Relaxed structures from a DFT study of Sb substituting for Si at the (114)[1-10] symmetric tilt grain boundary in C11b WSi2

They can include metastable forms and reference structures, such as a clean host or a free molecule. Learned potentials proposed many of the starting structures, and made any amorphous part.

A periodic cell (SbSi95W48), relaxed in r2SCAN with the first 24 atoms held:
144
Lattice="6.8128 -5.9878 0 6.8128 5.9878 0 0 0 24.0096" pbc="T T T"
Si 7.663 -3.423 0.211
Si 5.392 2.565 0.211
Si 9.934 2.565 0.211
W 2.41 -1.005 0.593
W 6.952 -1.005 0.593
W 11.494 -1.005 0.593
Si 2.732 1.498 1.086
Si 7.274 1.498 1.086
Si 11.815 1.498 1.086
Si 4.811 -1.777 1.706
Si 9.353 -1.777 1.706
Si 7.082 4.211 1.706
Si 1.899 0.114 22.129
Si 6.441 0.114 22.129
Si 10.982 0.114 22.129
Si 6.487 -2.533 22.416
Si 4.215 3.455 22.416
Si 8.757 3.455 22.416
W 6.388 -5.093 22.952
W 4.117 0.895 22.952
W 8.659 0.895 22.952
Si 4.546 -1.522 23.356
Si 9.088 -1.522 23.356
Si 6.817 4.466 23.356
W 7.199 -5.237 2.106
W 4.928 0.751 2.106
W 9.471 0.751 2.106
Si 7.1 -2.68 2.587
Si 4.829 3.308 2.588
Si 9.371 3.308 2.589
Si 2.61 -0.096 3.067
Si 7.153 -0.095 3.067
Si 11.695 -0.096 3.067
W 4.862 -3.52 3.56
W 9.403 -3.52 3.559
W 7.133 2.469 3.561
Si 4.872 -0.932 4.09
Si 9.415 -0.931 4.09
Si 7.144 5.055 4.092
Si 7.134 -4.369 4.536
Si 4.863 1.62 4.537
Si 9.405 1.62 4.538
W 2.6 -1.8 5.05
W 7.142 -1.8 5.043
W 4.873 4.189 5.046
Si 2.591 0.763 5.545
Si 11.68 0.763 5.548
Si 7.136 0.766 5.551
Si 4.864 -2.651 6.023
Si 9.407 -2.648 6.021
Si 7.136 3.339 6.031
W 0.323 -0.075 6.517
W 4.861 -0.075 6.511
W 9.411 -0.073 6.511
Si 7.131 -3.485 7.034
Si 4.862 2.501 7.038
Si 9.405 2.497 7.045
Si 2.584 -0.917 7.52
Si 7.13 -0.91 7.514
Si 11.675 -0.914 7.521
W 2.586 1.634 7.995
W 7.134 1.638 8.012
W 11.672 1.634 8.011
Si 4.841 -1.762 8.483
Si 9.389 -1.753 8.485
Si 7.119 4.235 8.511
Si 4.865 0.79 8.945
Si 7.132 -5.209 8.959
Si 9.419 0.78 8.956
W 7.099 -2.634 9.43
W 4.827 3.357 9.464
W 9.367 3.351 9.493
Si 2.581 -0.106 10.062
Si 7.15 -0.115 10.084
Si 11.71 -0.103 10.103
Si 4.876 -3.47 10.386
Si 9.354 -3.457 10.353
Si 7.108 2.551 10.399
W 4.865 -0.869 10.872
W 9.496 -0.89 10.909
W 7.194 5.126 10.948
Si 9.048 1.504 11.342
Si 4.566 1.563 11.315
Si 6.903 -4.383 11.358
Si 3.594 -2.595 12.133
Si 6 3.432 12.253
Si 8.75 -2.601 12.414
W 2.218 0.967 12.568
W 6.673 1.05 12.6
W 11.24 0.993 12.581
Sb 6.428 -1.662 12.884
Si 1.804 -1.527 13.112
Si 10.952 -1.476 13.088
Si 6.573 -4.301 13.734
Si 4.335 1.765 13.714
Si 8.822 1.759 13.723
W 4.138 -0.752 14.143
W 8.766 -0.751 14.178
W 6.443 5.213 14.156
Si 4.255 -3.317 14.597
Si 6.545 2.666 14.624
Si 8.811 -3.355 14.693
Si 1.938 0.072 15.1
Si 6.484 0.09 15.107
Si 11.032 0.092 15.102
W 6.509 -2.496 15.607
W 4.236 3.505 15.599
W 8.774 3.511 15.59
Si 6.481 -5.073 16.137
Si 4.217 0.923 16.121
Si 8.765 0.934 16.128
Si 4.228 -1.629 16.567
Si 8.773 -1.626 16.59
Si 6.498 4.355 16.582
W 8.755 -4.201 17.09
W 6.486 1.789 17.084
W 11.028 1.796 17.079
Si 1.946 -0.773 17.585
Si 6.485 -0.773 17.584
Si 11.03 -0.769 17.586
Si 6.484 -3.342 18.066
Si 4.216 2.645 18.062
Si 8.757 2.644 18.062
W 4.211 0.072 18.549
W 8.753 0.071 18.551
W 13.296 0.071 18.553
Si 4.208 -2.499 19.075
Si 8.751 -2.502 19.082
Si 6.479 3.486 19.078
Si 1.941 0.91 19.564
Si 6.482 0.913 19.558
Si 11.024 0.915 19.557
W 1.933 -1.637 20.041
W 6.475 -1.637 20.041
W 11.017 -1.636 20.041
Si 6.488 -4.229 20.531
Si 4.218 1.758 20.53
Si 8.759 1.759 20.53
Si 4.185 -0.772 20.989
Si 8.727 -0.771 20.991
Si 6.455 5.215 20.991
W 4.238 -3.35 21.507
W 8.78 -3.351 21.509
W 6.509 2.637 21.508

A periodic cell (SbSi95W48), relaxed in r2SCAN with the first 24 atoms held:
144
Lattice="6.8128 -5.9878 0 6.8128 5.9878 0 0 0 24.0096" pbc="T T T"
Si 7.663 -3.423 0.211
Si 5.392 2.565 0.211
Si 9.934 2.565 0.211
W 2.41 -1.005 0.593
W 6.952 -1.005 0.593
W 11.494 -1.005 0.593
Si 2.732 1.498 1.086
Si 7.274 1.498 1.086
Si 11.815 1.498 1.086
Si 4.811 -1.777 1.706
Si 9.353 -1.777 1.706
Si 7.082 4.211 1.706
Si 1.899 0.114 22.129
Si 6.441 0.114 22.129
Si 10.982 0.114 22.129
Si 6.487 -2.533 22.416
Si 4.215 3.455 22.416
Si 8.757 3.455 22.416
W 6.388 -5.093 22.952
W 4.117 0.895 22.952
W 8.659 0.895 22.952
Si 4.546 -1.522 23.356
Si 9.088 -1.522 23.356
Si 6.817 4.466 23.356
W 7.202 -5.24 2.109
W 4.93 0.748 2.112
W 9.473 0.748 2.111
Si 7.102 -2.685 2.584
Si 4.832 3.305 2.59
Si 9.373 3.304 2.59
Si 2.615 -0.101 3.068
Si 7.157 -0.099 3.068
Si 11.699 -0.1 3.069
W 4.866 -3.524 3.565
W 9.408 -3.524 3.564
W 7.137 2.464 3.566
Si 4.877 -0.938 4.095
Si 9.422 -0.937 4.093
Si 7.149 5.048 4.093
Si 7.14 -4.377 4.535
Si 4.869 1.612 4.542
Si 9.411 1.612 4.541
W 7.15 -1.808 5.044
W 2.608 -1.808 5.054
W 4.878 4.181 5.054
Si 2.6 0.755 5.55
Si 7.144 0.761 5.558
Si 11.687 0.756 5.553
Si 4.87 -2.657 6.031
Si 9.418 -2.658 6.027
Si 7.144 3.326 6.032
W 0.333 -0.087 6.518
W 4.873 -0.084 6.529
W 9.417 -0.084 6.524
Si 7.143 -3.51 7.028
Si 4.877 2.49 7.045
Si 9.409 2.487 7.048
Si 7.141 -0.955 7.478
Si 2.595 -0.931 7.521
Si 11.687 -0.927 7.525
W 2.59 1.626 8.007
W 7.142 1.631 8.02
W 11.697 1.629 8.015
Si 4.846 -1.774 8.519
Si 9.411 -1.777 8.505
Si 7.124 4.219 8.5
Si 7.152 -5.233 8.962
Si 4.803 0.789 8.96
Si 9.514 0.772 8.955
W 7.102 -2.704 9.448
W 4.844 3.34 9.474
W 9.378 3.332 9.475
Si 2.585 -0.119 10.073
Si 11.759 -0.106 10.104
Sb 7.167 -0.128 10.213
Si 9.389 -3.463 10.405
Si 4.844 -3.449 10.43
Si 7.149 2.615 10.437
W 7.211 5.101 10.937
W 4.802 -0.895 10.989
W 9.601 -0.923 10.965
Si 6.839 -4.444 11.357
Si 9.139 1.542 11.364
Si 4.545 1.574 11.359
Si 3.69 -2.601 12.301
Si 8.301 -2.557 12.282
Si 5.996 3.449 12.276
W 2.198 0.985 12.561
W 11.249 0.992 12.605
W 6.594 1.052 12.699
Si 1.805 -1.505 13.094
Si 6.372 -1.497 13.102
Si 10.915 -1.5 13.122
Si 6.558 -4.199 13.712
Si 4.297 1.778 13.734
Si 8.781 1.779 13.727
W 4.167 -0.749 14.141
W 8.719 -0.746 14.14
W 6.43 5.247 14.137
Si 4.259 -3.316 14.628
Si 8.809 -3.312 14.618
Si 6.523 2.696 14.646
Si 1.939 0.097 15.084
Si 6.479 0.097 15.113
Si 11.014 0.101 15.098
W 6.497 -2.467 15.58
W 4.216 3.526 15.595
W 8.765 3.526 15.595
Si 6.48 -5.05 16.119
Si 4.209 0.938 16.123
Si 8.75 0.941 16.123
Si 4.217 -1.618 16.573
Si 8.762 -1.612 16.568
Si 6.487 4.377 16.574
W 8.746 -4.182 17.071
W 6.475 1.805 17.091
W 11.018 1.806 17.078
Si 1.937 -0.757 17.579
Si 6.48 -0.759 17.584
Si 11.021 -0.758 17.583
Si 6.479 -3.333 18.058
Si 4.206 2.656 18.061
Si 8.749 2.658 18.06
W 4.205 0.081 18.546
W 8.746 0.081 18.546
W 13.288 0.084 18.546
Si 4.203 -2.491 19.075
Si 8.746 -2.492 19.073
Si 6.474 3.497 19.076
Si 1.935 0.922 19.554
Si 6.478 0.922 19.559
Si 11.019 0.921 19.557
W 1.929 -1.629 20.04
W 6.471 -1.63 20.038
W 11.012 -1.629 20.04
Si 6.486 -4.224 20.528
Si 4.214 1.764 20.529
Si 8.756 1.764 20.529
Si 4.182 -0.768 20.989
Si 8.724 -0.768 20.988
Si 6.453 5.221 20.988
W 4.236 -3.347 21.506
W 8.777 -3.347 21.506
W 6.506 2.64 21.508

A periodic cell (SbSi95W48), relaxed in r2SCAN with the first 24 atoms held:
144
Lattice="6.8128 -5.9878 0 6.8128 5.9878 0 0 0 24.0096" pbc="T T T"
Si 7.663 -3.423 0.211
Si 5.392 2.565 0.211
Si 9.934 2.565 0.211
W 2.41 -1.005 0.593
W 6.952 -1.005 0.593
W 11.494 -1.005 0.593
Si 2.732 1.498 1.086
Si 7.274 1.498 1.086
Si 11.815 1.498 1.086
Si 4.811 -1.777 1.706
Si 9.353 -1.777 1.706
Si 7.082 4.211 1.706
Si 1.899 0.114 22.129
Si 6.441 0.114 22.129
Si 10.982 0.114 22.129
Si 6.487 -2.533 22.416
Si 4.215 3.455 22.416
Si 8.757 3.455 22.416
W 6.388 -5.093 22.952
W 4.117 0.895 22.952
W 8.659 0.895 22.952
Si 4.546 -1.522 23.356
Si 9.088 -1.522 23.356
Si 6.817 4.466 23.356
W 7.212 -5.24 2.105
W 4.94 0.748 2.109
W 9.482 0.748 2.108
Si 7.11 -2.683 2.587
Si 4.84 3.305 2.587
Si 9.382 3.304 2.588
Si 2.627 -0.101 3.066
Si 7.168 -0.101 3.067
Si 11.71 -0.1 3.067
W 4.879 -3.525 3.561
W 9.421 -3.525 3.559
W 7.149 2.462 3.56
Si 4.894 -0.94 4.092
Si 9.438 -0.938 4.09
Si 7.166 5.044 4.082
Si 7.157 -4.377 4.531
Si 4.886 1.611 4.538
Si 9.428 1.612 4.538
W 2.627 -1.811 5.05
W 7.169 -1.809 5.048
W 4.899 4.18 5.048
Si 2.626 0.752 5.544
Si 7.165 0.754 5.55
Si 11.709 0.754 5.549
Si 4.896 -2.662 6.03
Si 9.442 -2.659 6.022
Si 7.167 3.323 6.025
W 0.36 -0.094 6.498
W 4.897 -0.089 6.519
W 9.442 -0.083 6.513
Si 7.172 -3.498 7.027
Si 4.9 2.484 7.038
Si 9.443 2.48 7.044
Si 2.631 -0.936 7.519
Si 7.171 -0.919 7.516
Si 11.71 -0.923 7.528
W 2.638 1.623 7.999
W 7.174 1.62 8.014
W 11.722 1.624 8.019
Si 4.877 -1.784 8.507
Si 9.435 -1.766 8.484
Si 7.157 4.198 8.491
Si 7.195 -5.278 8.867
Si 4.924 0.762 8.962
Si 9.474 0.762 8.961
W 7.143 -2.645 9.45
W 4.865 3.345 9.463
W 9.402 3.329 9.486
Si 2.684 -0.131 10.078
Si 7.202 -0.125 10.123
Si 11.771 -0.094 10.176
Si 4.922 -3.499 10.437
Si 9.434 -3.447 10.385
Si 7.113 2.533 10.397
W 4.978 -0.916 10.929
W 9.547 -0.915 10.911
W 7.283 5.065 10.917
Si 7.088 -4.47 11.085
Si 4.559 1.525 11.32
Si 8.989 1.48 11.321
Si 3.625 -2.579 12.152
Si 5.982 3.452 12.236
Si 8.357 -2.52 12.254
W 2.202 1.005 12.557
W 6.61 1.039 12.634
W 10.976 0.98 12.668
Si 1.799 -1.485 13.105
Si 10.884 -1.519 13.101
Si 6.381 -1.435 13.056
Sb 6.484 -4.179 13.562
Si 4.299 1.786 13.705
Si 8.757 1.777 13.713
W 4.147 -0.747 14.114
W 8.684 -0.748 14.127
W 6.388 5.182 14.158
Si 4.123 -3.279 14.648
Si 8.847 -3.293 14.639
Si 6.498 2.673 14.626
Si 1.911 0.088 15.087
Si 6.449 0.096 15.1
Si 10.987 0.098 15.111
W 6.462 -2.438 15.619
W 4.201 3.522 15.6
W 8.722 3.534 15.599
Si 4.186 0.936 16.112
Si 8.72 0.944 16.122
Si 6.446 -5.072 16.165
Si 4.196 -1.607 16.572
Si 8.729 -1.611 16.573
Si 6.458 4.365 16.588
W 8.722 -4.183 17.07
W 6.456 1.804 17.086
W 10.992 1.807 17.091
Si 1.917 -0.756 17.583
Si 6.458 -0.757 17.584
Si 10.997 -0.758 17.589
Si 6.457 -3.326 18.063
Si 4.189 2.654 18.062
Si 8.727 2.657 18.066
W 4.184 0.085 18.546
W 8.731 0.082 18.547
W 13.27 0.08 18.559
Si 4.187 -2.489 19.078
Si 8.731 -2.492 19.075
Si 6.458 3.495 19.081
Si 1.921 0.922 19.558
Si 6.463 0.921 19.559
Si 11.004 0.922 19.563
W 1.917 -1.629 20.042
W 6.46 -1.629 20.043
W 11 -1.63 20.042
Si 6.476 -4.223 20.532
Si 4.205 1.764 20.53
Si 8.746 1.764 20.53
Si 4.175 -0.767 20.989
Si 8.716 -0.768 20.989
Si 6.444 5.218 20.995
W 4.229 -3.347 21.509
W 8.771 -3.347 21.507
W 6.5 2.639 21.511

A periodic cell (SbSi95W48), relaxed in r2SCAN with the first 24 atoms held:
144
Lattice="6.8128 -5.9878 0 6.8128 5.9878 0 0 0 24.0096" pbc="T T T"
Si 7.663 -3.423 0.211
Si 5.392 2.565 0.211
Si 9.934 2.565 0.211
W 2.41 -1.005 0.593
W 6.952 -1.005 0.593
W 11.494 -1.005 0.593
Si 2.732 1.498 1.086
Si 7.274 1.498 1.086
Si 11.815 1.498 1.086
Si 4.811 -1.777 1.706
Si 9.353 -1.777 1.706
Si 7.082 4.211 1.706
Si 1.899 0.114 22.129
Si 6.441 0.114 22.129
Si 10.982 0.114 22.129
Si 6.487 -2.533 22.416
Si 4.215 3.455 22.416
Si 8.757 3.455 22.416
W 6.388 -5.093 22.952
W 4.117 0.895 22.952
W 8.659 0.895 22.952
Si 4.546 -1.522 23.356
Si 9.088 -1.522 23.356
Si 6.817 4.466 23.356
W 7.203 -5.24 2.108
W 4.933 0.747 2.109
W 9.473 0.747 2.11
Si 7.103 -2.684 2.59
Si 4.833 3.304 2.588
Si 9.374 3.303 2.588
Si 2.616 -0.102 3.066
Si 7.158 -0.101 3.069
Si 11.7 -0.1 3.069
W 4.867 -3.525 3.563
W 9.41 -3.525 3.56
W 7.139 2.462 3.562
Si 4.88 -0.94 4.093
Si 9.423 -0.939 4.093
Si 7.151 5.049 4.091
Si 7.141 -4.375 4.538
Si 4.872 1.611 4.538
Si 9.412 1.611 4.54
W 2.61 -1.811 5.048
W 4.881 4.179 5.049
W 7.151 -1.808 5.053
Si 2.605 0.752 5.542
Si 7.145 0.753 5.553
Si 11.688 0.755 5.553
Si 4.875 -2.66 6.033
Si 9.418 -2.659 6.024
Si 7.148 3.325 6.026
W 0.337 -0.087 6.511
W 4.877 -0.089 6.522
W 9.416 -0.087 6.52
Si 7.146 -3.508 7.04
Si 4.877 2.489 7.038
Si 9.416 2.481 7.044
Si 2.601 -0.935 7.511
Si 7.142 -0.929 7.53
Si 11.688 -0.922 7.523
W 2.603 1.621 7.994
W 7.143 1.617 8.014
W 11.692 1.623 8.02
Si 4.858 -1.774 8.512
Si 9.406 -1.775 8.494
Si 7.136 4.216 8.488
Si 7.16 -5.226 8.956
Si 4.886 0.766 8.954
Si 9.433 0.756 8.963
W 7.105 -2.658 9.498
W 4.85 3.347 9.457
W 9.382 3.333 9.47
Si 2.627 -0.121 10.032
Si 7.15 -0.131 10.108
Si 11.716 -0.128 10.126
Si 4.849 -3.46 10.401
Si 9.449 -3.488 10.361
Si 7.118 2.531 10.393
W 9.48 -0.912 10.919
W 7.247 5.069 10.903
W 4.9 -0.875 10.953
Si 9.053 1.507 11.32
Si 4.614 1.572 11.308
Si 6.772 -4.55 11.378
Si 8.058 -2.602 11.98
Si 3.654 -2.573 12.2
Si 6.027 3.447 12.254
W 2.281 0.912 12.443
W 6.705 1.017 12.586
W 11.134 1.02 12.616
Si 1.801 -1.512 13.075
Si 6.351 -1.48 13.101
Si 10.916 -1.482 13.052
Si 6.354 -4.204 13.719
Si 4.419 1.737 13.663
Si 8.82 1.805 13.697
W 4.141 -0.753 14.13
W 8.714 -0.688 14.117
W 6.437 5.25 14.124
Sb 8.797 -3.34 14.495
Si 4.209 -3.293 14.617
Si 6.55 2.691 14.614
Si 1.921 0.005 15.107
Si 6.471 0.106 15.088
Si 11.011 0.097 15.092
W 6.452 -2.448 15.585
W 4.27 3.531 15.589
W 8.757 3.518 15.599
Si 6.47 -5.051 16.123
Si 4.209 0.934 16.116
Si 8.749 0.947 16.108
Si 4.204 -1.612 16.58
Si 8.761 -1.577 16.594
Si 6.492 4.378 16.571
W 8.74 -4.192 17.094
W 6.476 1.805 17.073
W 11.014 1.808 17.079
Si 1.934 -0.763 17.595
Si 6.469 -0.752 17.582
Si 11.027 -0.755 17.58
Si 6.472 -3.331 18.063
Si 4.209 2.659 18.055
Si 8.747 2.654 18.062
W 4.2 0.085 18.545
W 8.746 0.082 18.541
W 13.287 0.085 18.545
Si 4.2 -2.491 19.077
Si 8.744 -2.493 19.079
Si 6.473 3.497 19.074
Si 1.933 0.922 19.563
Si 6.476 0.923 19.555
Si 11.018 0.923 19.556
W 1.927 -1.629 20.04
W 6.469 -1.628 20.037
W 11.011 -1.629 20.036
Si 6.484 -4.223 20.531
Si 4.214 1.765 20.529
Si 8.755 1.764 20.531
Si 4.182 -0.767 20.99
Si 8.724 -0.767 20.989
Si 6.451 5.221 20.989
W 4.235 -3.347 21.504
W 8.777 -3.347 21.506
W 6.506 2.641 21.503

A periodic cell (SbSi95W48), relaxed in r2SCAN with the first 24 atoms held:
144
Lattice="6.8128 -5.9878 0 6.8128 5.9878 0 0 0 24.0096" pbc="T T T"
Si 7.663 -3.423 0.211
Si 5.392 2.565 0.211
Si 9.934 2.565 0.211
W 2.41 -1.005 0.593
W 6.952 -1.005 0.593
W 11.494 -1.005 0.593
Si 2.732 1.498 1.086
Si 7.274 1.498 1.086
Si 11.815 1.498 1.086
Si 4.811 -1.777 1.706
Si 9.353 -1.777 1.706
Si 7.082 4.211 1.706
Si 1.899 0.114 22.129
Si 6.441 0.114 22.129
Si 10.982 0.114 22.129
Si 6.487 -2.533 22.416
Si 4.215 3.455 22.416
Si 8.757 3.455 22.416
W 6.388 -5.093 22.952
W 4.117 0.895 22.952
W 8.659 0.895 22.952
Si 4.546 -1.522 23.356
Si 9.088 -1.522 23.356
Si 6.817 4.466 23.356
W 7.202 -5.238 2.108
W 4.931 0.75 2.108
W 9.473 0.75 2.108
Si 7.103 -2.681 2.59
Si 4.832 3.307 2.589
Si 9.374 3.307 2.59
Si 2.615 -0.097 3.068
Si 7.156 -0.097 3.07
Si 11.698 -0.097 3.069
W 4.866 -3.521 3.563
W 9.408 -3.521 3.561
W 7.137 2.466 3.562
Si 4.878 -0.934 4.095
Si 9.42 -0.934 4.094
Si 7.149 5.054 4.092
Si 7.139 -4.37 4.54
Si 4.869 1.617 4.54
Si 9.41 1.617 4.54
W 2.607 -1.804 5.049
W 4.878 4.185 5.049
W 7.149 -1.802 5.051
Si 2.601 0.76 5.548
Si 7.143 0.76 5.554
Si 11.685 0.762 5.553
Si 4.872 -2.652 6.032
Si 9.415 -2.652 6.028
Si 7.143 3.334 6.028
W 0.332 -0.079 6.514
W 4.874 -0.079 6.522
W 9.415 -0.077 6.518
Si 7.143 -3.49 7.046
Si 4.873 2.495 7.043
Si 9.413 2.495 7.047
Si 2.597 -0.922 7.519
Si 7.139 -0.918 7.53
Si 11.682 -0.917 7.522
W 2.599 1.631 8
W 7.141 1.63 8.016
W 11.684 1.634 8.015
Si 4.858 -1.763 8.509
Si 9.402 -1.759 8.499
Si 7.128 4.224 8.492
Si 7.151 -5.211 8.951
Si 4.882 0.775 8.962
Si 9.424 0.77 8.96
W 7.109 -2.635 9.482
W 9.379 3.347 9.474
W 4.843 3.353 9.471
Si 2.608 -0.119 10.059
Si 7.152 -0.118 10.11
Si 11.697 -0.11 10.091
Si 4.858 -3.451 10.399
Si 9.412 -3.456 10.369
Si 7.131 2.533 10.392
W 4.912 -0.875 10.945
W 9.484 -0.888 10.929
W 7.187 5.095 10.9
Si 6.836 -4.465 11.33
Si 9.091 1.534 11.335
Si 4.568 1.562 11.324
Si 3.73 -2.587 12.247
Si 8.251 -2.589 12.187
Si 5.982 3.415 12.222
W 2.241 0.998 12.472
W 6.687 1.001 12.59
W 11.235 0.987 12.575
Si 8.579 4.418 12.918
Si 6.391 -1.512 13.05
Si 10.881 -1.521 13.049
Si 6.534 -4.203 13.684
Si 4.314 1.774 13.69
Si 8.826 1.771 13.697
W 4.247 -0.77 14.103
W 8.709 -0.75 14.114
W 6.354 5.199 14.101
Si 4.262 -3.318 14.598
Si 8.815 -3.225 14.552
Si 6.535 2.666 14.597
Sb 1.917 0.101 15.045
Si 6.492 0.081 15.075
Si 10.988 0.085 15.07
W 6.506 -2.485 15.571
W 4.218 3.51 15.574
W 8.768 3.46 15.591
Si 6.381 -5.038 16.132
Si 8.749 0.917 16.108
Si 4.296 0.954 16.128
Si 4.231 -1.632 16.559
Si 8.763 -1.623 16.565
Si 6.479 4.355 16.558
W 8.747 -4.161 17.102
W 6.489 1.798 17.076
W 11.006 1.8 17.074
Si 1.938 -0.802 17.648
Si 6.485 -0.768 17.575
Si 11.018 -0.768 17.575
Si 6.481 -3.333 18.056
Si 8.748 2.64 18.062
Si 4.206 2.655 18.057
W 4.207 0.076 18.537
W 8.748 0.076 18.538
W 13.287 0.077 18.538
Si 4.206 -2.498 19.074
Si 8.746 -2.493 19.077
Si 6.472 3.49 19.074
Si 1.935 0.926 19.555
Si 6.48 0.916 19.554
Si 11.017 0.917 19.555
W 1.929 -1.634 20.046
W 6.468 -1.632 20.034
W 11.016 -1.631 20.035
Si 6.484 -4.227 20.528
Si 4.217 1.761 20.528
Si 8.757 1.759 20.53
Si 4.185 -0.769 20.989
Si 8.724 -0.77 20.988
Si 6.452 5.218 20.989
W 4.236 -3.349 21.502
W 8.778 -3.349 21.504
W 6.507 2.639 21.502

A periodic cell (SbSi95W48), relaxed in r2SCAN with the first 24 atoms held:
144
Lattice="6.8128 -5.9878 0 6.8128 5.9878 0 0 0 24.0096" pbc="T T T"
Si 7.663 -3.423 0.211
Si 5.392 2.565 0.211
Si 9.934 2.565 0.211
W 2.41 -1.005 0.593
W 6.952 -1.005 0.593
W 11.494 -1.005 0.593
Si 2.732 1.498 1.086
Si 7.274 1.498 1.086
Si 11.815 1.498 1.086
Si 4.811 -1.777 1.706
Si 9.353 -1.777 1.706
Si 7.082 4.211 1.706
Si 1.899 0.114 22.129
Si 6.441 0.114 22.129
Si 10.982 0.114 22.129
Si 6.487 -2.533 22.416
Si 4.215 3.455 22.416
Si 8.757 3.455 22.416
W 6.388 -5.093 22.952
W 4.117 0.895 22.952
W 8.659 0.895 22.952
Si 4.546 -1.522 23.356
Si 9.088 -1.522 23.356
Si 6.817 4.466 23.356
W 7.199 -5.239 2.101
W 4.928 0.749 2.104
W 9.47 0.749 2.104
Si 7.1 -2.681 2.585
Si 4.829 3.307 2.585
Si 9.37 3.306 2.585
Si 2.611 -0.098 3.064
Si 7.152 -0.098 3.065
Si 11.694 -0.097 3.065
W 4.861 -3.522 3.558
W 9.404 -3.522 3.557
W 7.132 2.465 3.558
Si 4.871 -0.935 4.09
Si 9.414 -0.934 4.089
Si 7.143 5.05 4.081
Si 7.133 -4.372 4.529
Si 4.863 1.615 4.534
Si 9.404 1.615 4.534
W 2.6 -1.804 5.042
W 7.141 -1.804 5.039
W 4.872 4.184 5.041
Si 2.593 0.761 5.541
Si 7.134 0.759 5.547
Si 11.678 0.76 5.542
Si 4.862 -2.654 6.022
Si 9.407 -2.651 6.02
Si 7.135 3.33 6.02
W 0.323 -0.084 6.495
W 4.86 -0.078 6.515
W 9.409 -0.076 6.509
Si 7.132 -3.486 7.025
Si 4.862 2.494 7.032
Si 9.401 2.491 7.035
Si 2.585 -0.922 7.507
Si 7.131 -0.914 7.515
Si 11.669 -0.919 7.513
W 2.59 1.628 7.998
W 7.127 1.626 8.01
W 11.675 1.624 8.01
Si 9.384 -1.761 8.487
Si 4.843 -1.748 8.491
Si 7.11 4.211 8.479
Si 7.149 -5.248 8.895
Si 4.868 0.78 8.96
Si 9.409 0.769 8.958
W 7.096 -2.622 9.405
W 4.833 3.348 9.446
W 9.353 3.349 9.451
Si 2.614 -0.108 10.048
Si 11.698 -0.15 10.101
Si 7.146 -0.137 10.111
Si 4.747 -3.403 10.336
Si 9.416 -3.428 10.385
Si 7.101 2.527 10.401
W 9.476 -0.887 10.928
W 7.232 5.041 10.899
W 4.894 -0.87 10.963
Si 9.063 1.537 11.338
Si 4.621 1.594 11.326
Sb 6.818 -4.389 11.464
Si 3.69 -2.574 12.254
Si 6.046 3.438 12.297
Si 8.502 -2.551 12.393
W 2.38 0.945 12.524
W 6.699 1.009 12.608
W 11.134 1.009 12.672
Si 1.818 -1.505 13.09
Si 6.42 -1.515 13.052
Si 10.931 -1.5 13.082
Si 4.378 1.791 13.715
Si 8.829 1.761 13.73
Si 6.381 -4.246 13.928
W 4.191 -0.754 14.134
W 8.734 -0.758 14.166
W 6.442 5.224 14.17
Si 8.826 -3.357 14.65
Si 4.22 -3.286 14.639
Si 6.561 2.668 14.635
Si 1.953 0.087 15.073
Si 6.488 0.083 15.09
Si 11.018 0.084 15.124
W 6.507 -2.471 15.603
W 4.237 3.51 15.598
W 8.771 3.525 15.601
Si 4.223 0.927 16.122
Si 8.759 0.935 16.132
Si 6.496 -5.09 16.189
Si 4.227 -1.621 16.584
Si 8.774 -1.626 16.584
Si 6.498 4.356 16.587
W 8.757 -4.193 17.081
W 6.488 1.796 17.085
W 11.024 1.8 17.097
Si 1.949 -0.765 17.586
Si 6.489 -0.761 17.589
Si 11.027 -0.768 17.596
Si 6.485 -3.335 18.071
Si 4.218 2.648 18.064
Si 8.757 2.651 18.067
W 4.212 0.078 18.549
W 8.754 0.074 18.552
W 13.294 0.072 18.565
Si 4.208 -2.496 19.082
Si 8.752 -2.498 19.081
Si 6.481 3.488 19.081
Si 1.942 0.915 19.564
Si 6.483 0.916 19.562
Si 11.023 0.918 19.565
W 1.933 -1.633 20.043
W 6.476 -1.634 20.043
W 11.017 -1.635 20.043
Si 6.489 -4.227 20.535
Si 4.218 1.761 20.532
Si 8.759 1.761 20.532
Si 4.185 -0.77 20.992
Si 8.727 -0.77 20.992
Si 6.455 5.215 20.998
W 4.238 -3.349 21.509
W 8.78 -3.349 21.508
W 6.509 2.637 21.509
